Relaxed point defects in CuPSe2 (Pbcn)

Each is one defect in a periodic cell, named by the atoms that it adds and removes. Nearby atoms may have rearranged, and its site needn't be the most stable one. Unless it was free, the lattice is the bulk crystal's, which may come from another functional.

Se in place of one P atom (Cu16P15Se33, charge +1), relaxed in r2SCAN+rVV10:
64
Lattice="0 7.2797 -6.1606 0 7.2797 6.1606 15.3172 0 0" pbc="T T T"
Cu 12.622 8.152 -3.765
Cu 10.366 4.553 -3.72
P 10.431 8.209 -3.686
P 12.54 4.628 -3.616
Se 6 8.128 -3.554
Se 1.661 4.487 -3.55
Se 6.057 4.63 -3.385
Se 1.591 8.274 -3.387
Se 13.757 6.313 -2.756
Se 9.273 9.932 -2.811
Se 13.688 10.045 -2.785
Se 9.3 6.437 -2.615
P 4.888 6.328 -2.502
P 2.767 9.968 -2.501
Cu 2.71 6.377 -2.444
Cu 4.947 10.013 -2.443
Cu 10.369 2.735 -0.637
P 12.544 2.695 -0.591
P 10.417 6.307 -0.586
Cu 12.606 6.378 -0.627
Cu 10.201 9.99 -0.64
Se 12.537 9.973 -0.586
P 10.424 13.611 -0.582
Cu 12.611 13.662 -0.628
Se 1.651 2.796 -0.479
Se 6.006 6.436 -0.479
Se 1.635 10.074 -0.481
Se 6.005 13.711 -0.479
Se 6.064 2.646 -0.303
Se 1.589 6.287 -0.3
Se 6.069 9.926 -0.303
Se 1.589 13.565 -0.302
Se 13.751 1.014 0.268
Se 9.237 4.631 0.295
Se 9.243 11.929 0.314
Se 13.687 4.501 0.448
Se 13.755 8.196 0.361
Se 9.296 0.846 0.466
Se 9.306 8.097 0.498
Cu 2.711 0.91 0.634
P 4.889 0.956 0.572
P 2.771 4.598 0.574
Cu 4.949 4.551 0.634
Cu 2.709 8.192 0.634
P 4.886 8.239 0.571
Cu 4.946 11.827 0.635
P 2.767 11.872 0.572
Se 13.745 11.938 0.608
Cu 10.36 4.563 2.429
P 12.537 4.605 2.461
P 10.436 8.229 2.523
Cu 12.628 8.156 2.477
Se 1.654 4.488 2.608
Se 5.998 8.126 2.606
Se 6.06 4.631 2.774
Se 1.593 8.271 2.774
Se 13.746 6.251 3.403
Se 9.259 9.928 3.382
Se 13.666 10.088 3.549
Se 9.305 6.438 3.555
P 4.888 6.326 3.659
Cu 2.709 6.374 3.715
P 2.77 9.965 3.658
Cu 4.946 10.011 3.717

Cu in place of one Se atom (Cu17P16Se31, charge +1), loosely relaxed in r2SCAN+rVV10:
64
Lattice="0 7.2797 -6.1606 0 7.2797 6.1606 15.3172 0 0" pbc="T T T"
Cu 12.528 7.904 -3.947
Cu 10.41 4.546 -3.712
P 10.387 8.241 -3.655
P 12.587 4.565 -3.649
Se 1.652 4.487 -3.549
Se 5.991 8.126 -3.547
Se 6.041 4.639 -3.376
Se 1.531 8.292 -3.362
Se 13.782 6.268 -2.781
Se 9.248 9.94 -2.748
Cu 13.429 10.005 -2.702
Se 9.312 6.413 -2.604
P 4.862 6.336 -2.499
P 2.753 9.97 -2.497
Cu 2.682 6.39 -2.443
Cu 4.934 10.01 -2.442
Cu 12.621 6.414 -0.684
Cu 10.415 2.743 -0.637
P 12.592 2.731 -0.574
P 10.431 6.328 -0.572
Cu 10.428 10.009 -0.634
P 12.621 9.958 -0.596
P 10.493 13.648 -0.558
Cu 12.705 13.719 -0.597
Se 1.639 2.804 -0.477
Se 5.985 6.436 -0.474
Se 1.621 10.08 -0.484
Se 5.979 13.724 -0.473
Se 6.036 2.645 -0.291
Se 1.58 6.289 -0.292
Se 6.052 9.923 -0.298
Se 1.573 13.564 -0.292
Se 9.27 4.634 0.306
Se 13.775 8.256 0.28
Se 9.332 11.934 0.295
Se 13.838 1.09 0.358
Se 13.685 4.533 0.448
Se 13.708 11.732 0.432
Se 9.311 0.871 0.472
Se 9.328 8.143 0.475
P 4.858 0.961 0.591
P 2.749 4.601 0.594
Cu 4.931 4.554 0.642
Cu 2.691 8.198 0.64
P 4.872 8.24 0.583
Cu 4.946 11.83 0.639
P 2.761 11.876 0.576
Cu 2.675 0.914 0.653
Cu 10.374 4.545 2.446
Cu 12.65 8.174 2.446
P 12.567 4.548 2.467
P 10.451 8.239 2.496
Se 1.61 4.478 2.627
Se 5.994 8.119 2.613
Se 6.046 4.634 2.781
Se 1.581 8.275 2.784
Se 13.746 6.248 3.365
Se 9.285 9.934 3.391
Se 13.726 10.062 3.547
Se 9.361 6.444 3.569
P 4.866 6.325 3.662
Cu 2.686 6.372 3.722
P 2.77 9.966 3.662
Cu 4.952 10.007 3.716

Cu in place of one Se atom (Cu17P16Se31, charge -1), loosely relaxed in r2SCAN+rVV10:
64
Lattice="0 7.2797 -6.1606 0 7.2797 6.1606 15.3172 0 0" pbc="T T T"
Cu 12.517 7.969 -3.912
Cu 10.398 4.571 -3.705
P 12.584 4.578 -3.661
P 10.401 8.28 -3.655
Se 5.996 8.132 -3.552
Se 1.639 4.484 -3.548
Se 6.048 4.637 -3.381
Se 1.551 8.288 -3.367
Se 13.785 6.29 -2.832
Se 9.333 10 -2.753
Se 9.302 6.465 -2.62
Cu 13.281 10.137 -2.614
P 4.866 6.332 -2.503
P 2.752 9.974 -2.492
Cu 2.69 6.383 -2.445
Cu 4.935 10.017 -2.443
Cu 12.612 6.453 -0.708
P 12.609 2.739 -0.574
Cu 10.427 2.755 -0.627
P 10.443 6.359 -0.595
P 12.663 9.808 -0.578
Cu 10.455 9.961 -0.562
P 10.495 13.619 -0.553
Cu 12.689 13.67 -0.619
Se 1.635 2.804 -0.478
Se 5.988 6.442 -0.478
Se 1.597 10.071 -0.485
Se 5.985 13.72 -0.473
Se 6.048 2.643 -0.294
Se 1.592 6.29 -0.296
Se 6.059 9.927 -0.3
Se 1.575 13.562 -0.297
Se 13.807 1.057 0.339
Se 13.694 4.58 0.327
Se 9.248 4.659 0.254
Se 9.322 11.914 0.294
Se 13.808 8.172 0.447
Se 13.658 11.678 0.448
Se 9.321 0.877 0.466
Se 9.309 8.12 0.517
Cu 2.682 0.913 0.65
P 4.86 0.963 0.584
P 2.754 4.599 0.591
Cu 4.937 4.551 0.64
Cu 2.695 8.203 0.64
P 4.87 8.249 0.578
Cu 4.933 11.827 0.64
P 2.749 11.868 0.572
P 12.614 4.526 2.368
Cu 10.419 4.644 2.366
Cu 12.62 8.113 2.509
P 10.469 8.225 2.532
Se 1.598 4.475 2.616
Se 5.992 8.121 2.612
Se 6.055 4.636 2.779
Se 1.588 8.272 2.784
Se 13.776 6.211 3.395
Se 9.292 9.94 3.397
Se 13.661 10.037 3.543
Se 9.344 6.437 3.585
P 4.865 6.321 3.659
Cu 2.688 6.36 3.719
P 2.768 9.966 3.663
Cu 4.949 10.011 3.718

Cu in place of one Se atom (Cu17P16Se31, charge -3), relaxed in r2SCAN+rVV10:
64
Lattice="0 7.2797 -6.1606 0 7.2797 6.1606 15.3172 0 0" pbc="T T T"
Se 1.696 8.121 -3.847
Se 1.743 4.484 -3.713
Se 5.877 8.218 -3.684
Cu 12.605 8.103 -3.649
Cu 10.377 4.55 -3.472
P 12.563 4.613 -3.427
Se 6.189 4.686 -3.43
P 10.46 8.295 -3.442
P 4.866 6.334 -2.669
Se 13.792 6.325 -2.618
Cu 2.695 6.357 -2.588
P 2.46 9.848 -2.641
Se 9.335 9.989 -2.568
Se 9.316 6.471 -2.433
Cu 4.669 10.03 -2.45
Cu 13.977 10.186 -2.199
Se 0.782 9.741 -1.138
Se 1.661 2.749 -0.675
Se 5.878 6.553 -0.6
Cu 10.442 2.776 -0.457
Cu 12.615 6.398 -0.508
Se 1.647 13.341 -0.466
Se 6.078 2.721 -0.434
P 12.628 2.739 -0.406
P 10.463 6.346 -0.406
Se 1.608 6.368 -0.45
P 12.649 9.906 -0.418
Se 6.062 10.019 -0.446
Cu 10.45 10.001 -0.37
P 10.522 13.596 -0.382
Cu 12.704 13.629 -0.408
Cu 2.763 0.787 0.238
P 4.902 0.982 0.347
Cu 2.529 8.573 0.348
P 2.719 4.633 0.375
P 4.739 8.425 0.356
P 2.941 11.665 0.44
Se 13.801 1.041 0.503
Se 13.738 4.544 0.517
Cu 4.894 4.605 0.456
Se 9.319 4.663 0.511
Se 9.322 11.928 0.502
Se 13.676 8.186 0.637
Cu 5.091 12.042 0.591
Se 9.391 0.875 0.655
Se 9.355 8.122 0.702
Se 13.646 11.678 0.699
Se 1.61 4.47 2.385
Se 5.873 8.141 2.412
Cu 10.631 4.509 2.597
Se 5.891 4.582 2.642
Se 1.636 8.303 2.572
P 12.838 4.299 2.675
Cu 12.636 8.096 2.743
P 10.497 8.216 2.733
P 4.821 6.332 3.531
P 2.776 10.007 3.5
Se 13.781 6.189 3.603
Cu 2.643 6.36 3.574
Se 9.265 9.899 3.59
Cu 4.97 10.058 3.565
Se 9.431 6.347 3.722
Se 13.682 10.06 3.721
Se 6.129 6.512 5.468

Cu in place of one Se atom (Cu17P16Se31, charge -2, atomic moments summing to 0.6 μB), relaxed in r2SCAN+rVV10:
64
Lattice="0 7.2797 -6.1606 0 7.2797 6.1606 15.3172 0 0" pbc="T T T"
Se 1.628 8.206 -3.773
Se 1.667 4.513 -3.708
Se 5.893 8.21 -3.71
Cu 12.604 8.04 -3.627
Cu 10.384 4.534 -3.473
Se 6.084 4.705 -3.516
P 12.571 4.577 -3.43
P 10.455 8.258 -3.441
P 4.829 6.368 -2.675
P 2.544 9.914 -2.653
Se 13.804 6.281 -2.613
Cu 2.654 6.407 -2.601
Se 9.363 9.97 -2.564
Cu 4.735 10.062 -2.512
Se 9.31 6.442 -2.425
Cu 14.108 10.206 -2.152
Se 1.022 9.878 -0.994
Se 1.64 2.806 -0.698
Se 5.885 6.522 -0.627
Se 6.065 2.705 -0.462
Se 1.541 6.31 -0.476
Cu 12.623 6.395 -0.506
Se 6.034 9.987 -0.459
Se 1.56 13.508 -0.477
P 12.626 2.736 -0.392
Cu 10.44 2.771 -0.445
P 10.469 6.336 -0.402
P 12.715 9.872 -0.428
Cu 10.517 9.982 -0.384
P 10.524 13.586 -0.381
Cu 12.707 13.638 -0.403
Cu 2.714 0.892 0.294
P 4.868 1 0.352
P 2.711 4.617 0.385
Cu 4.888 4.593 0.445
Cu 2.544 8.325 0.383
P 4.741 8.366 0.361
P 2.8 11.889 0.449
Se 13.79 1.041 0.53
Se 13.748 4.543 0.514
Se 9.351 4.657 0.548
Se 9.35 11.897 0.495
Cu 4.993 11.956 0.502
Se 13.724 8.161 0.647
Se 9.394 0.859 0.659
Se 9.372 8.122 0.694
Se 13.662 11.676 0.699
Se 1.574 4.482 2.398
Se 5.868 8.15 2.405
Cu 10.704 4.481 2.621
Se 5.926 4.618 2.62
Se 1.59 8.309 2.581
P 12.916 4.281 2.694
Cu 12.636 8.084 2.734
P 10.496 8.197 2.732
P 4.797 6.338 3.491
Cu 2.617 6.361 3.549
P 2.768 10.009 3.465
Cu 4.957 10.068 3.547
Se 13.806 6.197 3.614
Se 9.273 9.882 3.596
Se 9.447 6.321 3.721
Se 13.685 10.032 3.73
Se 6.033 6.497 5.468

Cu in place of one P atom (Cu17P15Se32, charge -2), loosely relaxed in r2SCAN+rVV10:
64
Lattice="0 7.2797 -6.1606 0 7.2797 6.1606 15.3172 0 0" pbc="T T T"
Cu 12.577 8.132 -3.846
Cu 10.418 4.592 -3.655
P 10.426 8.191 -3.731
P 12.609 4.691 -3.634
Se 5.988 8.134 -3.551
Se 1.612 4.49 -3.546
Se 6.044 4.634 -3.393
Se 1.578 8.27 -3.394
Se 9.342 9.943 -2.838
Se 13.733 6.386 -2.695
Se 13.514 10.029 -2.747
Se 9.277 6.453 -2.602
P 4.866 6.324 -2.504
P 2.729 9.973 -2.494
Cu 2.693 6.373 -2.44
Cu 4.913 10.019 -2.44
Cu 10.283 9.946 -0.677
Cu 10.419 2.715 -0.626
P 12.611 2.697 -0.556
P 10.464 6.305 -0.584
Cu 12.597 6.394 -0.619
P 10.408 13.61 -0.595
Cu 12.544 13.685 -0.62
Se 1.63 2.797 -0.481
Se 5.997 6.445 -0.481
Cu 12.929 10.035 -0.538
Se 1.56 10.073 -0.488
Se 5.987 13.701 -0.484
Se 6.056 2.642 -0.303
Se 1.577 6.284 -0.298
Se 6.051 9.924 -0.302
Se 1.579 13.57 -0.306
Se 13.788 0.976 0.224
Se 9.23 4.628 0.254
Se 9.349 11.872 0.322
Se 9.242 0.84 0.439
Se 13.688 4.533 0.411
Se 9.379 8.118 0.5
Se 13.719 8.144 0.453
Cu 2.7 0.913 0.633
P 4.87 0.958 0.571
P 2.761 4.598 0.576
Cu 4.944 4.551 0.632
Cu 2.678 8.208 0.63
P 4.854 8.246 0.568
Cu 4.907 11.819 0.635
P 2.725 11.863 0.572
Se 13.638 11.918 0.565
Cu 10.411 4.59 2.363
P 12.599 4.555 2.464
P 10.504 8.221 2.546
Cu 12.66 8.164 2.544
Se 1.605 4.485 2.598
Se 5.992 8.123 2.597
Se 6.045 4.629 2.776
Se 1.576 8.276 2.776
Se 9.303 9.932 3.378
Se 13.736 6.219 3.469
Se 9.299 6.411 3.529
Se 13.658 10.099 3.565
P 4.86 6.322 3.651
Cu 2.686 6.365 3.711
P 2.759 9.97 3.657
Cu 4.944 10.009 3.715

Cu in place of one P atom (Cu17P15Se32, charge -1, atomic moments summing to 0.8 μB), relaxed in r2SCAN+rVV10:
64
Lattice="0 7.2797 -6.1606 0 7.2797 6.1606 15.3172 0 0" pbc="T T T"
Cu 12.611 8.141 -3.79
Cu 10.401 4.602 -3.658
P 10.44 8.195 -3.722
Se 1.631 4.487 -3.556
P 12.586 4.701 -3.635
Se 5.991 8.129 -3.557
Se 6.057 4.634 -3.39
Se 1.581 8.271 -3.39
Se 9.33 9.939 -2.848
Se 13.741 6.366 -2.674
Se 9.283 6.46 -2.594
Se 13.497 10.035 -2.65
P 4.874 6.323 -2.508
P 2.75 9.967 -2.499
Cu 2.7 6.373 -2.447
Cu 4.934 10.015 -2.444
Cu 10.25 9.954 -0.688
Cu 12.596 13.729 -0.696
Cu 10.369 2.723 -0.636
P 12.559 2.684 -0.567
P 10.452 6.284 -0.582
Cu 12.608 6.319 -0.596
P 10.441 13.629 -0.614
Se 1.641 2.796 -0.486
Se 5.994 6.441 -0.483
Se 1.597 10.077 -0.488
Se 5.992 13.707 -0.486
Cu 12.91 10.025 -0.403
Se 6.061 2.643 -0.304
Se 1.587 6.28 -0.305
Se 6.062 9.927 -0.305
Se 1.59 13.569 -0.309
Se 13.761 1.002 0.253
Se 9.206 4.629 0.263
Se 9.381 11.893 0.31
Se 9.261 0.83 0.447
Se 13.673 4.455 0.449
Se 13.733 8.083 0.412
Se 9.374 8.115 0.478
Cu 2.703 0.913 0.634
P 4.876 0.959 0.568
Cu 4.947 4.549 0.635
P 2.767 4.596 0.571
Cu 2.69 8.201 0.629
P 4.866 8.247 0.563
Cu 4.931 11.824 0.636
P 2.749 11.869 0.567
Se 13.644 11.974 0.558
Cu 10.365 4.61 2.378
P 12.546 4.543 2.499
P 10.44 8.226 2.533
Cu 12.621 8.169 2.491
Se 1.63 4.481 2.598
Se 5.99 8.125 2.595
Se 6.057 4.63 2.775
Se 1.583 8.274 2.773
Se 13.747 6.246 3.381
Se 9.269 9.947 3.365
Se 9.274 6.433 3.543
Se 13.639 10.096 3.533
P 4.872 6.322 3.648
Cu 2.697 6.367 3.71
P 2.765 9.968 3.652
Cu 4.948 10.013 3.715

P in place of one Se atom (Cu16P17Se31, charge -1), loosely relaxed in r2SCAN+rVV10:
64
Lattice="0 7.2797 -6.1606 0 7.2797 6.1606 15.3172 0 0" pbc="T T T"
Cu 10.366 4.547 -3.716
P 12.55 4.598 -3.682
Se 1.649 4.486 -3.556
Se 6.008 8.121 -3.559
P 10.462 8.258 -3.642
Cu 12.655 8.297 -3.628
Se 6.066 4.632 -3.388
Se 1.603 8.268 -3.392
Se 13.708 6.298 -2.775
Se 9.227 9.921 -2.786
Se 9.335 6.44 -2.604
P 13.649 10.086 -2.607
P 4.886 6.323 -2.504
P 2.769 9.966 -2.503
Cu 2.711 6.372 -2.445
Cu 4.954 10.012 -2.448
P 12.565 9.973 -0.727
Cu 10.369 2.73 -0.638
P 12.552 2.687 -0.569
P 10.448 6.315 -0.569
Cu 12.622 6.355 -0.626
Cu 10.37 10.025 -0.64
P 10.441 13.598 -0.575
Cu 12.613 13.65 -0.641
Se 1.643 2.795 -0.483
Se 6.016 6.434 -0.482
Se 1.635 10.073 -0.481
Se 6.016 13.714 -0.485
Se 6.071 2.645 -0.304
Se 1.589 6.286 -0.305
Se 6.069 9.926 -0.303
Se 1.593 13.564 -0.303
Se 13.702 0.991 0.322
Se 9.248 4.637 0.299
Se 13.716 8.288 0.271
Se 9.241 11.922 0.302
Se 9.329 0.844 0.486
Se 13.653 4.468 0.501
Se 9.323 8.127 0.473
Se 13.655 11.762 0.471
Cu 2.711 0.91 0.631
P 4.885 0.958 0.567
Cu 4.948 4.55 0.633
P 2.77 4.599 0.574
Cu 2.71 8.192 0.632
P 4.886 8.239 0.567
Cu 4.95 11.831 0.634
P 2.77 11.872 0.568
Cu 10.378 4.542 2.447
Cu 12.621 8.166 2.414
P 10.452 8.239 2.492
Se 1.639 4.483 2.601
P 12.57 4.469 2.579
Se 6.004 8.125 2.602
Se 6.066 4.634 2.772
Se 1.599 8.27 2.774
Se 13.71 6.279 3.378
Se 9.257 9.924 3.38
Se 9.33 6.436 3.546
Se 13.65 10.065 3.541
P 4.884 6.323 3.655
Cu 2.707 6.364 3.715
P 2.771 9.966 3.657
Cu 4.95 10.013 3.714

P in place of one Cu atom (Cu15P17Se32, charge +2), relaxed in r2SCAN+rVV10:
64
Lattice="0 7.2797 -6.1606 0 7.2797 6.1606 15.3172 0 0" pbc="T T T"
P 10.148 7.977 -3.771
P 12.415 4.534 -3.72
P 12.421 8.349 -3.691
Se 1.672 4.511 -3.534
Se 5.991 8.132 -3.548
Se 6.052 4.633 -3.382
Se 1.611 8.285 -3.384
Se 13.5 6.474 -2.877
Se 9.316 9.811 -2.84
Se 9.16 6.239 -2.58
P 4.89 6.335 -2.488
P 2.78 9.978 -2.491
Cu 2.71 6.391 -2.425
Cu 4.955 10.021 -2.435
Se 14.112 10.447 -2.391
Cu 10.351 2.732 -0.651
Cu 10.463 9.953 -0.719
P 10.425 13.506 -0.659
Cu 12.616 13.625 -0.654
P 10.406 6.273 -0.568
Cu 12.605 6.39 -0.623
P 12.657 9.99 -0.635
Se 1.658 2.789 -0.468
P 12.513 2.828 -0.549
Se 6.01 6.433 -0.473
Se 1.68 10.074 -0.451
Se 6.008 13.712 -0.481
Se 6.072 2.65 -0.299
Se 1.58 6.296 -0.292
Se 6.068 9.93 -0.292
Se 1.577 13.578 -0.296
Se 9.247 11.817 0.206
Se 9.244 0.779 0.331
Se 13.755 8.289 0.297
Se 13.576 0.969 0.407
Se 9.264 4.597 0.363
Se 9.326 8.104 0.438
Se 13.746 4.543 0.469
Se 13.675 11.763 0.538
Cu 2.719 0.907 0.635
P 4.896 0.957 0.57
P 2.771 4.608 0.568
Cu 4.946 4.55 0.631
Cu 2.719 8.182 0.639
P 4.9 8.235 0.585
Cu 4.946 11.835 0.633
P 2.766 11.899 0.585
Cu 10.541 4.416 2.444
Cu 12.633 8.303 2.422
Cu 10.255 11.723 2.392
P 10.448 8.202 2.469
Se 1.684 4.514 2.609
P 12.718 4.636 2.579
Se 6.002 8.127 2.617
Se 6.057 4.631 2.77
Se 1.585 8.287 2.78
Se 13.758 6.459 3.403
Se 9.206 9.827 3.394
Se 9.373 6.322 3.463
Se 13.704 10.178 3.611
P 4.89 6.33 3.661
Cu 2.708 6.395 3.732
P 2.765 9.971 3.667
Cu 4.945 10.013 3.72

P in place of one Cu atom (Cu15P17Se32, charge +1, atomic moments summing to 0.6 μB), relaxed in r2SCAN+rVV10:
64
Lattice="0 7.2797 -6.1606 0 7.2797 6.1606 15.3172 0 0" pbc="T T T"
P 12.277 8.284 -3.821
Cu 10.238 4.444 -3.739
P 12.402 4.554 -3.737
P 10.128 8.004 -3.618
Se 1.67 4.501 -3.548
Se 5.998 8.126 -3.544
Se 6.057 4.625 -3.386
Se 1.614 8.277 -3.386
Se 13.38 6.512 -2.89
Se 9.23 9.863 -2.794
Se 9.136 6.233 -2.513
P 4.892 6.323 -2.492
P 2.779 9.976 -2.499
Cu 2.714 6.378 -2.438
Cu 4.953 10.019 -2.438
Se 14.057 10.401 -2.44
Cu 10.451 9.976 -0.72
P 12.641 9.994 -0.666
Cu 10.415 2.677 -0.576
P 12.602 2.7 -0.582
Cu 12.583 6.39 -0.612
P 10.449 13.567 -0.584
Cu 12.632 13.68 -0.643
Se 1.665 2.803 -0.475
P 10.399 6.269 -0.528
Se 6.016 6.433 -0.472
Se 1.677 10.074 -0.461
Se 6.01 13.711 -0.48
Se 6.067 2.646 -0.295
Se 1.593 6.296 -0.3
Se 6.07 9.927 -0.293
Se 1.587 13.569 -0.302
Se 13.92 1.011 0.105
Se 9.262 11.847 0.232
Se 13.745 8.295 0.271
Se 9.24 0.784 0.444
Se 13.711 4.523 0.442
Se 9.29 4.574 0.395
Se 9.319 8.121 0.47
Se 13.647 11.781 0.506
Cu 2.715 0.91 0.632
P 4.893 0.953 0.576
P 2.78 4.61 0.566
Cu 4.951 4.553 0.635
Cu 2.718 8.189 0.639
P 4.898 8.234 0.583
Cu 4.947 11.834 0.634
P 2.774 11.891 0.577
Cu 12.628 8.286 2.397
Cu 10.52 4.442 2.493
P 12.698 4.619 2.548
P 10.451 8.219 2.498
Se 1.671 4.504 2.6
Se 6.008 8.123 2.616
Se 6.065 4.63 2.775
Se 1.594 8.281 2.777
Se 13.732 6.433 3.371
Se 9.392 6.356 3.524
Se 9.235 9.836 3.462
Se 13.681 10.206 3.544
P 4.891 6.324 3.661
Cu 2.711 6.382 3.719
P 2.774 9.969 3.66
Cu 4.95 10.008 3.721
